Relaxed surfaces of Zr4Ga3Ge (Pmm2)

Miller indices refer to the conventional cell with roughly a = 3.9 Å, b = 3.9 Å, c = 10.3 Å. A slab's termination, or an adsorbate's site, needn't be the most stable one. Unless it was free, the lattice is the bulk crystal's, which may come from another functional.

A (111) slab (12 Ga, 4 Ge and 16 Zr atoms), relaxed in r2SCAN with the first 16 atoms held:
32
Lattice="5.4723 0 0 2.6914 10.5562 0 0 0 23.8197" pbc="T T F"
Ga 1.519 1.843 6.174
Ga 5.586 7.148 6.196
Zr 4.171 2.451 6.529
Zr 2.777 7.747 6.537
Ge 2.712 10.472 6.93
Zr 1.319 4.54 7.044
Ga 4.084 5.23 6.971
Zr 5.438 9.835 7.062
Ga 4.171 1.187 8.904
Ga 2.781 6.421 8.892
Zr 1.435 1.739 9.052
Zr 5.517 7.039 9.058
Zr 4.171 3.86 9.622
Zr 2.781 9.131 9.62
Ga 1.435 4.469 9.785
Ge 5.517 9.73 9.78
Ga 1.493 0.488 11.529
Ga 5.564 5.723 11.51
Zr 2.817 6.334 11.737
Zr 4.218 1.033 11.754
Zr 1.469 3.157 12.279
Zr 5.563 8.426 12.26
Ga 4.195 3.804 12.412
Ge 2.816 9.065 12.379
Zr 1.605 0.347 14.265
Zr 5.673 5.663 14.255
Ga 2.918 4.992 14.383
Ga 7.021 10.273 14.466
Zr 2.903 7.769 14.73
Zr 4.247 2.478 14.769
Ga 1.447 3.05 15.136
Ge 5.565 8.313 15.117

A (111) slab (12 Ga, 4 Ge and 16 Zr atoms), relaxed in r2SCAN with the first 16 atoms held:
32
Lattice="5.4723 0 0 2.6914 10.5562 0 0 0 23.8197" pbc="T T F"
Ga 1.45 3.033 6.191
Ge 5.568 8.293 6.197
Zr 4.248 2.455 6.539
Zr 2.905 7.741 6.564
Ga 7.021 10.259 6.884
Zr 1.608 0.327 7.041
Ga 2.921 4.976 6.957
Zr 5.677 5.64 7.052
Ga 4.216 3.76 8.892
Ge 2.826 9.021 8.897
Zr 1.48 3.151 9.056
Zr 5.562 8.422 9.058
Zr 4.216 1.03 9.625
Zr 2.826 6.33 9.619
Ga 1.48 0.478 9.773
Ga 5.562 5.712 9.785
Ga 1.434 4.459 11.516
Ge 5.504 9.718 11.523
Zr 2.774 9.12 11.717
Zr 4.181 3.85 11.753
Zr 1.441 1.741 12.27
Zr 5.518 7.036 12.271
Ga 4.197 1.129 12.385
Ga 2.796 6.377 12.413
Zr 1.32 4.516 14.265
Zr 5.441 9.813 14.25
Ga 4.084 5.216 14.374
Ge 2.715 10.451 14.4
Zr 4.176 2.423 14.769
Zr 2.775 7.725 14.77
Ga 1.525 1.82 15.143
Ga 5.586 7.132 15.129

A (111) slab with H added as an adsorbate (24 Ga, 8 Ge, 1 H and 32 Zr atoms), relaxed in r2SCAN with the first 32 atoms held:
65
Lattice="-2.7809 10.5562 0 -10.9446 0 0 0 0 23.8197" pbc="T T F"
Ga -9.426 1.843 6.174
Ga -3.954 1.843 6.174
Ga -10.831 7.148 6.196
Ga -5.359 7.148 6.196
Zr -6.774 2.451 6.529
Zr -1.301 2.451 6.529
Zr -8.167 7.747 6.537
Zr -2.695 7.747 6.537
Ge -8.232 10.472 6.93
Ge -2.76 10.472 6.93
Zr -9.625 4.54 7.044
Zr -4.153 4.54 7.044
Ga -6.86 5.23 6.971
Ga -1.388 5.23 6.971
Zr -10.979 9.835 7.062
Zr -5.507 9.835 7.062
Ga -6.773 1.187 8.904
Ga -1.301 1.187 8.904
Ga -8.164 6.421 8.892
Ga -2.691 6.421 8.892
Zr -9.509 1.739 9.052
Zr -4.037 1.739 9.052
Zr -10.9 7.039 9.058
Zr -5.428 7.039 9.058
Zr -6.773 3.86 9.622
Zr -1.301 3.86 9.622
Zr -8.164 9.131 9.62
Zr -2.691 9.131 9.62
Ga -9.509 4.469 9.785
Ga -4.037 4.469 9.785
Ge -10.9 9.73 9.78
Ge -5.428 9.73 9.78
Ga -9.452 0.483 11.544
Ga -3.977 0.489 11.528
Ga -10.847 5.725 11.51
Ga -5.375 5.726 11.511
Zr -1.253 1.035 11.748
Zr -8.122 6.326 11.737
Zr -2.649 6.331 11.741
Zr -6.726 1.03 11.751
Zr -9.457 3.146 12.274
Zr -3.997 3.157 12.276
Zr -10.851 8.428 12.27
Zr -5.373 8.422 12.263
Ga -6.745 3.807 12.409
Ga -1.267 3.805 12.418
Ge -8.123 9.057 12.374
Ge -2.655 9.061 12.377
Zr -9.31 0.385 14.31
Zr -3.863 0.358 14.268
Zr -10.766 5.697 14.258
Zr -5.278 5.665 14.256
Ga -8.035 4.978 14.392
Ga -2.569 4.995 14.388
Ga -9.367 10.246 14.41
Ga -3.918 10.278 14.458
Zr -6.736 2.441 14.747
Zr -8.033 7.756 14.722
Zr -2.56 7.775 14.721
Zr -1.284 2.46 14.765
Ga -4.048 3.032 15.128
Ga -9.626 3.126 15.097
Ge -10.836 8.309 15.133
Ge -5.372 8.311 15.116
H -8.248 1.474 15.654

A (111) slab with H added as an adsorbate (24 Ga, 8 Ge, 1 H and 32 Zr atoms), relaxed in r2SCAN with the first 32 atoms held:
65
Lattice="-2.7809 10.5562 0 -10.9446 0 0 0 0 23.8197" pbc="T T F"
Ga -9.426 1.843 6.174
Ga -3.954 1.843 6.174
Ga -10.831 7.148 6.196
Ga -5.359 7.148 6.196
Zr -6.774 2.451 6.529
Zr -1.301 2.451 6.529
Zr -8.167 7.747 6.537
Zr -2.695 7.747 6.537
Ge -8.232 10.472 6.93
Ge -2.76 10.472 6.93
Zr -9.625 4.54 7.044
Zr -4.153 4.54 7.044
Ga -6.86 5.23 6.971
Ga -1.388 5.23 6.971
Zr -10.979 9.835 7.062
Zr -5.507 9.835 7.062
Ga -6.773 1.187 8.904
Ga -1.301 1.187 8.904
Ga -8.164 6.421 8.892
Ga -2.691 6.421 8.892
Zr -9.509 1.739 9.052
Zr -4.037 1.739 9.052
Zr -10.9 7.039 9.058
Zr -5.428 7.039 9.058
Zr -6.773 3.86 9.622
Zr -1.301 3.86 9.622
Zr -8.164 9.131 9.62
Zr -2.691 9.131 9.62
Ga -9.509 4.469 9.785
Ga -4.037 4.469 9.785
Ge -10.9 9.73 9.78
Ge -5.428 9.73 9.78
Ga -9.451 0.49 11.53
Ga -3.976 0.491 11.53
Ga -10.845 5.732 11.52
Ga -5.377 5.725 11.506
Zr -6.722 1.032 11.749
Zr -8.119 6.336 11.731
Zr -2.652 6.331 11.737
Zr -1.255 1.028 11.752
Zr -9.478 3.158 12.276
Zr -4.013 3.156 12.292
Zr -10.853 8.437 12.264
Zr -5.379 8.427 12.264
Ga -6.756 3.815 12.42
Ga -1.274 3.806 12.404
Ge -8.13 9.063 12.381
Ge -2.658 9.065 12.379
Zr -5.256 5.673 14.249
Zr -9.356 0.31 14.268
Zr -3.872 0.34 14.27
Zr -10.748 5.615 14.285
Ga -8.006 4.986 14.377
Ga -2.555 4.997 14.364
Ga -9.4 10.265 14.469
Ga -3.925 10.286 14.492
Zr -8.032 7.761 14.726
Zr -2.558 7.778 14.73
Zr -6.588 2.473 14.763
Zr -1.133 2.512 14.76
Ga -9.349 2.943 15.115
Ga -3.943 3.024 15.143
Ge -10.836 8.278 15.118
Ge -5.374 8.314 15.124
H -10.862 3.96 15.635

A (111) slab with H added as an adsorbate (24 Ga, 8 Ge, 1 H and 32 Zr atoms), relaxed in r2SCAN with the first 32 atoms held:
65
Lattice="-2.7809 10.5562 0 -10.9446 0 0 0 0 23.8197" pbc="T T F"
Ga -9.494 3.033 6.191
Ga -4.022 3.033 6.191
Ge -10.849 8.293 6.197
Ge -5.377 8.293 6.197
Zr -6.696 2.455 6.539
Zr -1.224 2.455 6.539
Zr -8.04 7.741 6.564
Zr -2.568 7.741 6.564
Ga -9.396 10.259 6.884
Ga -3.924 10.259 6.884
Zr -9.336 0.327 7.041
Zr -3.864 0.327 7.041
Ga -8.023 4.976 6.957
Ga -2.551 4.976 6.957
Zr -10.74 5.64 7.052
Zr -5.267 5.64 7.052
Ga -6.728 3.76 8.892
Ga -1.256 3.76 8.892
Ge -8.119 9.021 8.897
Ge -2.647 9.021 8.897
Zr -9.465 3.151 9.056
Zr -3.992 3.151 9.056
Zr -10.855 8.422 9.058
Zr -5.383 8.422 9.058
Zr -6.728 1.03 9.625
Zr -1.256 1.03 9.625
Zr -8.119 6.33 9.619
Zr -2.647 6.33 9.619
Ga -9.465 0.478 9.773
Ga -3.992 0.478 9.773
Ga -10.855 5.712 9.785
Ga -5.383 5.712 9.785
Ga -9.519 4.45 11.523
Ga -4.043 4.458 11.513
Ge -10.917 9.717 11.528
Ge -5.446 9.717 11.525
Zr -6.769 3.851 11.75
Zr -1.302 3.852 11.746
Zr -8.171 9.124 11.712
Zr -2.707 9.127 11.71
Zr -9.5 1.731 12.277
Zr -4.032 1.743 12.273
Zr -10.893 7.033 12.272
Zr -5.421 7.037 12.279
Ga -6.744 1.128 12.381
Ga -1.275 1.133 12.389
Ga -8.152 6.377 12.403
Ga -2.672 6.377 12.42
Zr -4.162 4.513 14.261
Zr -9.615 4.576 14.285
Zr -5.505 9.819 14.256
Zr -10.968 9.854 14.266
Ga -6.853 5.208 14.352
Ga -1.404 5.224 14.368
Ge -8.231 10.438 14.413
Ge -2.761 10.466 14.403
Zr -6.782 2.414 14.766
Zr -1.316 2.437 14.768
Zr -8.257 7.692 14.761
Zr -2.794 7.733 14.767
Ga -3.959 1.818 15.147
Ga -9.442 1.864 15.144
Ga -10.982 7.249 15.12
Ga -5.431 7.153 15.138
H -9.479 6.234 15.605

A (111) slab with N added as an adsorbate (24 Ga, 8 Ge, 1 N and 32 Zr atoms), relaxed in r2SCAN with the first 32 atoms held:
65
Lattice="-2.7809 10.5562 0 -10.9446 0 0 0 0 23.8197" pbc="T T F"
Ga -9.426 1.843 6.174
Ga -3.954 1.843 6.174
Ga -10.831 7.148 6.196
Ga -5.359 7.148 6.196
Zr -6.774 2.451 6.529
Zr -1.301 2.451 6.529
Zr -8.167 7.747 6.537
Zr -2.695 7.747 6.537
Ge -8.232 10.472 6.93
Ge -2.76 10.472 6.93
Zr -9.625 4.54 7.044
Zr -4.153 4.54 7.044
Ga -6.86 5.23 6.971
Ga -1.388 5.23 6.971
Zr -10.979 9.835 7.062
Zr -5.507 9.835 7.062
Ga -6.773 1.187 8.904
Ga -1.301 1.187 8.904
Ga -8.164 6.421 8.892
Ga -2.691 6.421 8.892
Zr -9.509 1.739 9.052
Zr -4.037 1.739 9.052
Zr -10.9 7.039 9.058
Zr -5.428 7.039 9.058
Zr -6.773 3.86 9.622
Zr -1.301 3.86 9.622
Zr -8.164 9.131 9.62
Zr -2.691 9.131 9.62
Ga -9.509 4.469 9.785
Ga -4.037 4.469 9.785
Ge -10.9 9.73 9.78
Ge -5.428 9.73 9.78
Ga -9.462 0.506 11.501
Ga -3.984 0.499 11.526
Ga -10.849 5.715 11.489
Ga -5.391 5.739 11.511
Zr -2.65 6.307 11.744
Zr -8.135 6.379 11.713
Zr -6.734 1.046 11.752
Zr -1.255 1.028 11.756
Zr -10.859 8.423 12.234
Zr -3.994 3.155 12.256
Zr -5.398 8.436 12.27
Ga -6.752 3.815 12.419
Ga -1.278 3.796 12.43
Ge -2.679 9.025 12.357
Ge -8.141 9.093 12.378
Zr -9.479 3.143 12.562
Zr -9.4 0.205 14.21
Zr -10.872 5.799 14.21
Zr -3.905 0.35 14.256
Ga -8.012 5.163 14.27
Zr -5.274 5.701 14.267
Ga -2.6 4.9 14.401
Ga -9.435 10.324 14.451
Ga -3.966 10.277 14.455
Zr -0.846 2.474 14.745
Zr -2.611 7.737 14.73
N -9.381 2.178 14.751
Zr -7.103 2.481 14.762
Zr -8.066 7.86 14.759
Ga -4.275 3.054 15.085
Ge -10.883 8.35 15.138
Ge -5.407 8.336 15.137
Ga -9.598 3.888 15.669

A (111) slab with N added as an adsorbate (24 Ga, 8 Ge, 1 N and 32 Zr atoms), relaxed in r2SCAN with the first 32 atoms held:
65
Lattice="-2.7809 10.5562 0 -10.9446 0 0 0 0 23.8197" pbc="T T F"
Ga -9.494 3.033 6.191
Ga -4.022 3.033 6.191
Ge -10.849 8.293 6.197
Ge -5.377 8.293 6.197
Zr -6.696 2.455 6.539
Zr -1.224 2.455 6.539
Zr -8.04 7.741 6.564
Zr -2.568 7.741 6.564
Ga -9.396 10.259 6.884
Ga -3.924 10.259 6.884
Zr -9.336 0.327 7.041
Zr -3.864 0.327 7.041
Ga -8.023 4.976 6.957
Ga -2.551 4.976 6.957
Zr -10.74 5.64 7.052
Zr -5.267 5.64 7.052
Ga -6.728 3.76 8.892
Ga -1.256 3.76 8.892
Ge -8.119 9.021 8.897
Ge -2.647 9.021 8.897
Zr -9.465 3.151 9.056
Zr -3.992 3.151 9.056
Zr -10.855 8.422 9.058
Zr -5.383 8.422 9.058
Zr -6.728 1.03 9.625
Zr -1.256 1.03 9.625
Zr -8.119 6.33 9.619
Zr -2.647 6.33 9.619
Ga -9.465 0.478 9.773
Ga -3.992 0.478 9.773
Ga -10.855 5.712 9.785
Ga -5.383 5.712 9.785
Ga -4.036 4.459 11.521
Ge -10.91 9.717 11.514
Ge -5.443 9.726 11.522
Ga -9.518 4.451 11.557
Zr -6.759 3.852 11.749
Zr -1.293 3.859 11.744
Zr -8.172 9.122 11.717
Zr -2.706 9.136 11.705
Zr -9.498 1.721 12.264
Zr -4.043 1.741 12.263
Zr -10.896 7.04 12.254
Zr -5.429 7.046 12.274
Ga -6.753 1.136 12.376
Ga -1.274 1.152 12.404
Ga -8.142 6.381 12.411
Ga -2.684 6.401 12.392
Zr -10.962 9.839 14.232
Zr -5.511 9.798 14.248
Zr -4.143 4.529 14.273
Ga -1.421 5.278 14.293
Ge -2.764 10.44 14.331
Zr -9.648 4.52 14.407
Ga -6.85 5.214 14.384
Ge -8.219 10.454 14.401
Zr -6.674 2.44 14.747
Zr -8.162 7.735 14.772
Zr -2.7 7.736 14.764
Zr -1.223 2.469 14.853
Ga -5.353 7.131 15.132
Ga -10.844 7.177 15.121
Ga -3.923 1.811 15.151
Ga -9.261 1.601 15.329
N -10.422 3.104 15.632

A (111) slab (24 Ga, 8 Ge and 32 Zr atoms), relaxed in r2SCAN with the first 32 atoms held:
64
Lattice="-2.7809 10.5562 0 -10.9446 0 0 0 0 23.8197" pbc="T T F"
Ga -9.426 1.843 6.174
Ga -3.954 1.843 6.174
Ga -10.831 7.148 6.196
Ga -5.359 7.148 6.196
Zr -6.774 2.451 6.529
Zr -1.301 2.451 6.529
Zr -8.167 7.747 6.537
Zr -2.695 7.747 6.537
Ge -8.232 10.472 6.93
Ge -2.76 10.472 6.93
Zr -9.625 4.54 7.044
Zr -4.153 4.54 7.044
Ga -6.86 5.23 6.971
Ga -1.388 5.23 6.971
Zr -10.979 9.835 7.062
Zr -5.507 9.835 7.062
Ga -6.773 1.187 8.904
Ga -1.301 1.187 8.904
Ga -8.164 6.421 8.892
Ga -2.691 6.421 8.892
Zr -9.509 1.739 9.052
Zr -4.037 1.739 9.052
Zr -10.9 7.039 9.058
Zr -5.428 7.039 9.058
Zr -6.773 3.86 9.622
Zr -1.301 3.86 9.622
Zr -8.164 9.131 9.62
Zr -2.691 9.131 9.62
Ga -9.509 4.469 9.785
Ga -4.037 4.469 9.785
Ge -10.9 9.73 9.78
Ge -5.428 9.73 9.78
Ga -9.455 0.489 11.529
Ga -3.982 0.489 11.529
Ga -10.855 5.724 11.51
Ga -5.383 5.725 11.51
Zr -8.131 6.335 11.738
Zr -2.658 6.334 11.738
Zr -6.731 1.034 11.757
Zr -1.258 1.034 11.756
Zr -9.479 3.157 12.28
Zr -4.007 3.157 12.283
Zr -10.856 8.425 12.262
Zr -5.384 8.426 12.262
Ga -6.755 3.805 12.412
Ga -1.281 3.805 12.413
Ge -8.134 9.067 12.379
Ge -2.661 9.066 12.379
Zr -9.342 0.348 14.266
Zr -3.87 0.348 14.267
Zr -10.747 5.665 14.257
Zr -5.274 5.666 14.256
Ga -8.031 4.994 14.385
Ga -2.559 4.994 14.385
Ga -9.399 10.275 14.472
Ga -3.927 10.275 14.469
Zr -8.046 7.77 14.729
Zr -2.574 7.77 14.729
Zr -6.697 2.481 14.77
Zr -1.228 2.481 14.773
Ga -9.498 3.045 15.135
Ga -4.025 3.047 15.139
Ge -10.856 8.313 15.119
Ge -5.384 8.314 15.119
